Relaxed point defects in MgV3O4 (I4/mmm)

Each is one defect in a periodic cell, named by the atoms that it adds and removes. Nearby atoms may have rearranged, and its site needn't be the most stable one. Unless it was free, the lattice is the bulk crystal's, which may come from another functional.

One V vacancy (Mg12O48V35, net moment 2 μB), relaxed in r2SCAN+U:
95
Lattice="6.4567 6.5168 -4.3803 6.4567 -6.5168 4.3803 8.6089 -17.2176 0.2416" pbc="T T T"
O 8.61 2.209 -4.316
O 12.914 -6.408 -4.191
O 6.459 -2.155 -2.165
O 10.761 -2.148 -2.167
V 6.457 -0.009 -2.16
V 10.767 0.003 -2.159
O 6.456 2.131 -2.226
V 4.304 2.203 -2.161
V 8.611 2.205 -2.158
V 8.609 -6.381 -2.052
O 10.769 -6.444 -2.108
V 10.758 -4.291 -2.112
V 8.61 -2.073 -2.086
O 8.61 0.063 -2.088
V 15.066 -12.93 -1.983
O 15.065 -10.88 -2.046
O 10.767 -10.749 -2.036
V 12.953 -10.681 -1.991
V 10.75 -8.589 -2.026
O 12.817 -8.585 -1.99
V 12.961 -6.485 -2.046
O 12.914 -4.275 -2.031
O 8.61 -4.22 -2.042
O 12.913 -12.853 -1.913
O 17.218 -12.851 -1.912
O 6.458 -4.303 0.031
O 4.304 -2.151 0.038
V 6.456 -2.151 0.033
V 10.769 -2.151 0.028
O 12.913 -2.179 0.036
V 2.145 -2.149 0.032
O 8.61 -15.05 0.12
O 12.913 -10.762 0.128
O 17.219 -10.761 0.132
V 15.067 -10.711 0.089
O 6.463 -8.608 0.128
Mg 8.606 -8.601 0.128
O 10.753 -8.61 0.127
Mg 12.994 -8.61 0.058
Mg 17.14 -8.607 0.06
O 4.297 -6.46 0.084
V 6.451 -6.459 0.089
V 10.765 -6.463 0.087
O 12.921 -6.464 0.085
V 15.067 -6.483 0.056
O 8.608 -6.447 0.086
Mg 4.305 -4.314 0.055
Mg 8.61 -4.302 0.057
O 10.759 -4.307 0.054
Mg 12.911 -4.322 0.051
O 8.609 -2.146 0.053
O 10.762 -17.211 0.248
Mg 12.909 -17.213 0.248
O 19.369 -17.212 0.247
O 12.913 -15.064 0.214
V 15.065 -15.06 0.21
O 17.218 -15.063 0.218
Mg 8.608 -12.991 0.247
O 10.76 -12.923 0.189
Mg 12.915 -12.91 0.179
O 15.066 -12.906 0.167
Mg 17.218 -12.909 0.181
V 6.458 -10.763 0.161
O 8.609 -10.753 0.169
V 10.759 -10.762 0.162
O 15.066 -8.578 0.23
O 15.066 -17.212 0.252
Mg 17.222 -17.205 0.254
Mg 8.609 -17.114 0.311
V 10.734 -15.065 0.252
V 19.398 -15.067 0.253
O 8.607 -8.652 2.219
V 8.602 -6.503 2.225
O 4.304 -4.36 2.155
O 8.61 -4.353 2.157
V 6.455 -4.306 2.2
O 12.907 -17.265 2.34
V 10.715 -13.001 2.334
O 12.906 -12.963 2.27
O 8.609 -12.858 2.3
V 8.607 -10.8 2.298
V 12.918 -10.812 2.263
V 6.449 -8.61 2.288
V 10.767 -8.622 2.277
O 6.455 -6.462 2.287
O 10.761 -6.467 2.29
V 12.914 -19.427 2.417
V 17.217 -19.425 2.421
V 10.722 -17.198 2.391
V 15.065 -17.22 2.417
O 10.858 -15.101 2.389
V 12.924 -15.107 2.352
O 15.064 -15.057 2.406
O 10.76 -10.795 2.352
O 15.067 -19.36 2.472
